Relaxed structures: Fm-3m AgCl(100) on C2/c Bi2Se3O10(110)

9 cells of AgCl(100) on 2 of Bi2Se3O10(110), with [013] along [1-10]; the film is strained by +0.4% and −4.2% in the plane and +2.1% along its normal. The learned potential PET-MAD placed the film on the substrate, for up to three pairs of terminations. DFT then relaxed up to 6 Å on each side of the interface, with the rest of the substrate held and the rest of the film rigid, and the same atoms of each slab alone.

The interface (72 Ag, 24 Bi, 72 Cl, 120 O and 36 Se atoms), relaxed in r2SCAN+rVV10:
324
Lattice="-3.0391 8.1587 0 -13.0181 -8.1587 0 0 0 56" pbc="T T F"
O -6.872 -4.189 7.111
O -1.882 3.969 7.111
Se -13.963 -2.821 7.534
Se -5.934 -2.821 7.534
O -12.4 -3.33 7.73
O -7.41 4.829 7.73
O -9.741 -3.437 8.389
O -4.752 4.721 8.389
Se -10.064 -1.758 8.543
Se -5.075 6.401 8.543
O -14.143 -0.119 8.884
O -6.114 -0.119 8.884
O -11.517 0.771 8.883
O -3.488 0.771 8.883
Bi -8.004 -4.725 8.988
O -8.553 -1.164 8.976
Bi -3.015 3.434 8.988
O -3.563 6.995 8.976
O -14.424 -2.965 9.271
O -6.395 -2.965 9.271
O -10.35 -5.757 9.616
Se -12.982 0.798 9.609
Se -4.953 0.798 9.609
O -5.36 2.402 9.616
O -8.94 2.332 9.668
O -0.912 2.332 9.668
O -10.957 -1.88 10.03
O -5.968 6.279 10.03
Bi -11.898 -3.909 10.185
Bi -6.909 4.25 10.185
Bi -15.187 -1.369 10.7
Bi -7.158 -1.369 10.7
O -8.279 -3.397 10.989
O -3.29 4.762 10.989
O -13.032 0.241 11.17
O -5.004 0.241 11.17
Se -9.056 1.764 11.223
Se -1.027 1.764 11.223
O -8.899 0.129 11.349
O -0.87 0.129 11.349
O -13.074 -2.701 11.772
O -5.045 -2.701 11.772
O -10.578 2.006 11.806
O -2.549 2.007 11.806
O -12.856 -5.631 12.046
O -7.866 2.527 12.046
O -10.607 -3.99 12.093
O -5.617 4.169 12.093
Se -9.011 -3.726 12.531
Se -4.022 4.433 12.531
Bi -11.219 -0.469 12.611
Bi -3.19 -0.469 12.611
O -9.111 -2.052 13.05
O -4.122 6.107 13.05
Se -13.051 -3.212 13.448
Se -8.062 4.947 13.448
O -14.834 -0.143 13.457
O -6.806 -0.143 13.457
O -14.71 -2.988 13.764
O -6.681 -2.988 13.764
O -12.415 1.033 13.772
O -4.387 1.033 13.772
Se -11.035 -6.902 14.088
O -12.29 -1.812 14.079
O -4.262 -1.812 14.079
Se -6.045 1.257 14.088
O -9.985 0.097 14.486
O -1.956 0.097 14.486
Bi -7.921 -1.498 14.904
Bi -2.931 6.66 14.904
Se -10.06 1.76 15.074
Se -2.031 1.76 15.074
O -13.39 -6.274 15.441
O -8.666 -3.925 15.416
O -8.401 1.884 15.441
O -3.677 4.234 15.416
O -11.405 -4.386 15.652
O -6.415 3.772 15.652
O -13.999 0.757 15.78
O -5.971 0.757 15.78
Se -10.036 -3.751 16.327
Se -5.046 4.408 16.327
O -14.136 -2.189 16.369
O -6.107 -2.188 16.369
O -10.121 -2.109 16.525
O -5.132 6.05 16.525
O -10.82 1.45 16.578
O -2.792 1.45 16.578
Bi -11.935 -0.517 16.827
Bi -3.906 -0.517 16.827
Bi -12.151 -6.226 17.316
Bi -7.161 1.933 17.316
O -13.964 -4.634 17.617
O -8.276 -0.033 17.564
O -0.247 -0.033 17.564
O -8.975 3.525 17.617
O -9.95 -4.554 17.773
Se -14.05 -2.991 17.816
Se -6.021 -2.991 17.816
O -4.961 3.605 17.773
O -13.126 0.659 18.363
O -5.097 0.659 18.363
O -12.681 -2.356 18.491
O -4.652 -2.356 18.491
O -7.391 -2.817 18.726
O -10.695 -0.468 18.701
O -2.667 -0.468 18.701
O -2.401 5.341 18.726
Se -9.037 -0.344 19.068
Se -1.008 -0.344 19.068
Bi -11.175 2.915 19.239
Bi -3.147 2.915 19.239
O -9.111 1.319 19.656
O -1.083 1.319 19.656
O -11.795 -4.931 20.063
Se -13.051 0.159 20.055
Se -5.022 0.159 20.055
O -6.806 3.228 20.063
O -9.376 -3.755 20.379
O -14.71 0.384 20.37
O -6.681 0.384 20.37
O -4.387 4.404 20.379
Se -11.035 -3.531 20.694
O -12.29 1.56 20.686
O -4.262 1.56 20.686
Se -6.045 4.628 20.694
O -9.985 3.468 21.093
O -1.956 3.468 21.093
Bi -12.894 -6.306 21.526
Bi -7.91 1.886 21.528
Se -6.952 -3.024 21.601
Se -2.086 5.162 21.661
O -5.323 -2.973 22.044
O -13.506 -2.779 22.112
O -3.592 7.688 22.126
O -11.328 -0.932 22.241
O -8.611 -0.455 22.166
O -11.022 -4.052 22.361
O -5.965 4.09 22.352
O -3.195 -1.017 22.482
Se -10.023 -0.314 23.012
O -6.083 1.3 22.987
O -7.834 -3.273 23.064
O -2.9 4.851 23.136
Se -1.837 -0.385 23.167
O -11.203 -6.99 23.28
O -10.138 1.314 23.264
Bi -3.938 2.769 23.27
O -1.97 1.255 23.414
Bi -9.026 -5.45 23.484
O -5.844 -1.195 23.937
Bi -12.097 -2.797 23.983
Bi -7.089 5.186 23.96
O -8.262 3.259 24.112
O -13.299 -4.677 24.395
O -9.945 -1.151 24.436
Se -5.922 0.403 24.375
O -4.639 6.957 24.576
O -13.88 -1.164 24.677
O -10.23 -4.104 24.841
Se -13.994 0.491 24.789
O -5.365 3.682 24.752
O -4.477 0.913 24.96
Bi -7.788 -2.213 25.116
O -12.493 1.126 25.14
O -7.725 -4.81 25.185
O -2.833 3.279 25.186
O -7.203 0.489 25.38
Se -9.084 3.226 25.621
Se -1.196 2.892 25.697
Bi -2.857 5.636 25.843
O -12.107 -7.33 25.876
O -5.914 -3.238 25.916
O -11.662 -2.843 26.49
Se -5.263 3.346 26.494
Se -10.354 -3.875 26.606
O -14.275 -3.925 26.755
O -9.022 -2.844 26.844
O -6.851 3.56 26.871
O -4.631 4.942 26.871
Cl -2.168 0.587 28.477
Cl -2.451 6.24 28.568
Ag -12.761 -2.291 28.655
Cl -12.732 0.404 28.745
Ag -12.443 -7.513 28.825
Cl -7.536 0.377 28.824
Cl -10.254 3.14 28.843
Ag -7.525 -2.328 29.028
Ag -5.245 6.014 28.987
Cl -12.513 -4.989 29.142
Cl -4.836 -2.163 29.062
Ag -10.134 0.371 29.101
Ag -7.583 3.189 29.105
Ag -2.137 3.338 29.139
Ag -4.805 0.455 29.17
Ag -9.796 -5.122 29.338
Cl -4.74 3.095 29.381
Cl -10.186 -2.348 29.524
Ag -2.232 0.505 31.301
Ag -12.939 0.39 31.623
Cl -12.605 -7.701 31.736
Cl -12.988 -2.241 31.747
Ag -7.544 0.392 31.675
Cl -5.121 5.972 31.716
Ag -4.781 -2.318 31.846
Cl -7.633 3.11 31.803
Ag -10.3 3.205 31.761
Ag -2.542 5.893 31.83
Ag -12.589 -4.934 31.914
Cl -7.447 -2.29 31.889
Cl -4.844 0.413 31.933
Cl -10.235 0.518 31.883
Cl -2.243 3.145 31.883
Cl -9.934 -5.114 31.981
Ag -4.947 3.208 32.029
Ag -10.248 -2.272 32.084
Ag -12.545 -7.743 34.664
Cl -12.666 -5.023 34.664
Ag -9.99 -5.023 34.664
Ag -12.787 -2.304 34.664
Cl -10.111 -2.304 34.664
Ag -7.435 -2.304 34.664
Cl -4.758 -2.304 34.664
Cl -12.908 0.416 34.664
Ag -10.232 0.416 34.664
Cl -7.556 0.416 34.664
Ag -4.88 0.416 34.664
Cl -2.203 0.416 34.664
Cl -10.353 3.135 34.664
Ag -7.677 3.135 34.664
Cl -5 3.135 34.664
Ag -2.324 3.135 34.664
Ag -5.121 5.855 34.664
Cl -2.445 5.855 34.664
Cl -12.545 -7.743 37.472
Ag -12.666 -5.023 37.472
Cl -9.99 -5.023 37.472
Cl -12.787 -2.304 37.472
Ag -10.111 -2.304 37.472
Cl -7.435 -2.304 37.472
Ag -4.758 -2.304 37.472
Ag -12.908 0.416 37.472
Cl -10.232 0.416 37.472
Ag -7.556 0.416 37.472
Cl -4.88 0.416 37.472
Ag -2.203 0.416 37.472
Ag -10.353 3.135 37.472
Cl -7.677 3.135 37.472
Ag -5 3.135 37.472
Cl -2.324 3.135 37.472
Cl -5.121 5.855 37.472
Ag -2.445 5.855 37.472
Ag -12.545 -7.743 40.28
Cl -12.666 -5.023 40.28
Ag -9.99 -5.023 40.28
Ag -12.787 -2.304 40.28
Cl -10.111 -2.304 40.28
Ag -7.435 -2.304 40.28
Cl -4.758 -2.304 40.28
Cl -12.908 0.416 40.28
Ag -10.232 0.416 40.28
Cl -7.556 0.416 40.28
Ag -4.88 0.416 40.28
Cl -2.203 0.416 40.28
Cl -10.353 3.135 40.28
Ag -7.677 3.135 40.28
Cl -5 3.135 40.28
Ag -2.324 3.135 40.28
Ag -5.121 5.855 40.28
Cl -2.445 5.855 40.28
Cl -12.545 -7.743 43.088
Ag -12.666 -5.023 43.088
Cl -9.99 -5.023 43.088
Cl -12.787 -2.304 43.088
Ag -10.111 -2.304 43.088
Cl -7.435 -2.304 43.088
Ag -4.758 -2.304 43.088
Ag -12.908 0.416 43.088
Cl -10.232 0.416 43.088
Ag -7.556 0.416 43.088
Cl -4.88 0.416 43.088
Ag -2.203 0.416 43.088
Ag -10.353 3.135 43.088
Cl -7.677 3.135 43.088
Ag -5 3.135 43.088
Cl -2.324 3.135 43.088
Cl -5.121 5.855 43.088
Ag -2.445 5.855 43.088
Cl -12.643 -5.015 45.846
Cl -10.087 -2.295 45.846
Cl -4.735 -2.295 45.846
Cl -12.885 0.424 45.846
Cl -7.532 0.424 45.846
Cl -2.18 0.424 45.846
Cl -10.329 3.144 45.846
Cl -4.977 3.144 45.846
Cl -2.422 5.864 45.846
Ag -12.525 -7.74 46.01
Ag -9.97 -5.021 46.01
Ag -12.767 -2.301 46.01
Ag -7.415 -2.301 46.01
Ag -10.212 0.418 46.01
Ag -4.859 0.418 46.01
Ag -7.657 3.138 46.01
Ag -2.304 3.138 46.01
Ag -5.101 5.857 46.01
Ag -12.653 -4.98 48.573
Ag -10.098 -2.26 48.573
Ag -4.746 -2.26 48.573
Ag -12.895 0.459 48.573
Ag -7.543 0.459 48.573
Ag -2.19 0.459 48.573
Ag -10.34 3.179 48.573
Ag -4.988 3.179 48.573
Ag -2.432 5.898 48.573
Cl -12.53 -7.698 48.83
Cl -9.975 -4.979 48.83
Cl -12.772 -2.259 48.83
Cl -7.42 -2.259 48.83
Cl -10.217 0.461 48.83
Cl -4.864 0.461 48.83
Cl -7.662 3.18 48.83
Cl -2.309 3.18 48.83
Cl -5.106 5.9 48.83

The strained slab of Fm-3m AgCl(100) alone (72 Ag and 72 Cl atoms), relaxed in r2SCAN+rVV10:
144
Lattice="-3.0391 8.1587 0 -13.0181 -8.1587 0 0 0 33.6" pbc="T T F"
Cl -13.271 -4.449 6.868
Cl -7.923 -4.446 6.868
Cl -10.717 -1.725 6.867
Cl -5.367 -1.728 6.869
Cl -13.517 0.991 6.86
Cl -8.166 0.998 6.862
Cl -2.811 0.991 6.862
Cl -5.605 3.709 6.876
Cl -3.052 6.428 6.865
Ag -13.192 -7.122 7.285
Ag -10.633 -4.398 7.283
Ag -13.432 -1.68 7.284
Ag -8.079 -1.673 7.285
Ag -2.729 -1.681 7.285
Ag -10.88 1.042 7.289
Ag -5.528 1.039 7.29
Ag -8.323 3.766 7.293
Ag -2.967 3.758 7.284
Ag -12.681 -5.026 9.599
Ag -10.129 -2.31 9.595
Ag -4.777 -2.308 9.611
Ag -12.92 0.411 9.584
Ag -7.569 0.411 9.587
Ag -2.215 0.416 9.586
Ag -10.369 3.13 9.594
Ag -5.016 3.135 9.608
Ag -2.463 5.852 9.598
Cl -12.565 -7.741 9.864
Cl -10.012 -5.024 9.864
Cl -12.812 -2.301 9.864
Cl -7.46 -2.303 9.865
Cl -10.252 0.416 9.866
Cl -4.9 0.418 9.865
Cl -7.7 3.134 9.866
Cl -2.346 3.138 9.864
Cl -5.146 5.862 9.864
Ag -12.577 -7.739 12.608
Cl -12.698 -5.019 12.608
Ag -10.021 -5.019 12.608
Ag -12.819 -2.3 12.608
Cl -10.142 -2.3 12.608
Ag -7.466 -2.3 12.608
Cl -4.79 -2.3 12.608
Cl -12.94 0.42 12.608
Ag -10.263 0.42 12.608
Cl -7.587 0.42 12.608
Ag -4.911 0.42 12.608
Cl -2.235 0.42 12.608
Cl -10.384 3.14 12.608
Ag -7.708 3.139 12.608
Cl -5.032 3.139 12.608
Ag -2.356 3.14 12.608
Ag -5.153 5.859 12.608
Cl -2.477 5.859 12.608
Cl -12.577 -7.739 15.416
Ag -12.698 -5.019 15.416
Cl -10.021 -5.019 15.416
Cl -12.819 -2.3 15.416
Ag -10.142 -2.3 15.416
Cl -7.466 -2.3 15.416
Ag -4.79 -2.3 15.416
Ag -12.94 0.42 15.416
Cl -10.263 0.42 15.416
Ag -7.587 0.42 15.416
Cl -4.911 0.42 15.416
Ag -2.235 0.42 15.416
Ag -10.384 3.14 15.416
Cl -7.708 3.139 15.416
Ag -5.032 3.139 15.416
Cl -2.356 3.14 15.416
Cl -5.153 5.859 15.416
Ag -2.477 5.859 15.416
Ag -12.577 -7.739 18.224
Cl -12.698 -5.019 18.224
Ag -10.021 -5.019 18.224
Ag -12.819 -2.3 18.224
Cl -10.142 -2.3 18.224
Ag -7.466 -2.3 18.224
Cl -4.79 -2.3 18.224
Cl -12.94 0.42 18.224
Ag -10.263 0.42 18.224
Cl -7.587 0.42 18.224
Ag -4.911 0.42 18.224
Cl -2.235 0.42 18.224
Cl -10.384 3.14 18.224
Ag -7.708 3.139 18.224
Cl -5.032 3.139 18.224
Ag -2.356 3.14 18.224
Ag -5.153 5.859 18.224
Cl -2.477 5.859 18.224
Cl -12.577 -7.739 21.032
Ag -12.698 -5.019 21.032
Cl -10.021 -5.019 21.032
Cl -12.819 -2.3 21.032
Ag -10.142 -2.3 21.032
Cl -7.466 -2.3 21.032
Ag -4.79 -2.3 21.032
Ag -12.94 0.42 21.032
Cl -10.263 0.42 21.032
Ag -7.587 0.42 21.032
Cl -4.911 0.42 21.032
Ag -2.235 0.42 21.032
Ag -10.384 3.14 21.032
Cl -7.708 3.139 21.032
Ag -5.032 3.139 21.032
Cl -2.356 3.14 21.032
Cl -5.153 5.859 21.032
Ag -2.477 5.859 21.032
Cl -12.674 -5.011 23.79
Cl -10.119 -2.291 23.79
Cl -4.767 -2.291 23.79
Cl -12.916 0.429 23.79
Cl -7.564 0.428 23.79
Cl -2.211 0.428 23.79
Cl -10.361 3.148 23.79
Cl -5.008 3.148 23.79
Cl -2.453 5.868 23.79
Ag -12.557 -7.736 23.954
Ag -10.001 -5.017 23.954
Ag -12.799 -2.297 23.954
Ag -7.446 -2.297 23.954
Ag -10.243 0.422 23.954
Ag -4.891 0.422 23.954
Ag -7.688 3.142 23.954
Ag -2.336 3.142 23.954
Ag -5.133 5.861 23.954
Ag -12.685 -4.976 26.517
Ag -10.13 -2.256 26.517
Ag -4.777 -2.256 26.517
Ag -12.927 0.463 26.517
Ag -7.574 0.463 26.517
Ag -2.222 0.463 26.517
Ag -10.372 3.183 26.517
Ag -5.019 3.183 26.517
Ag -2.464 5.902 26.517
Cl -12.562 -7.694 26.774
Cl -10.006 -4.974 26.774
Cl -12.804 -2.255 26.774
Cl -7.451 -2.255 26.774
Cl -10.248 0.465 26.774
Cl -4.896 0.465 26.774
Cl -7.693 3.184 26.774
Cl -2.341 3.184 26.774
Cl -5.138 5.904 26.774
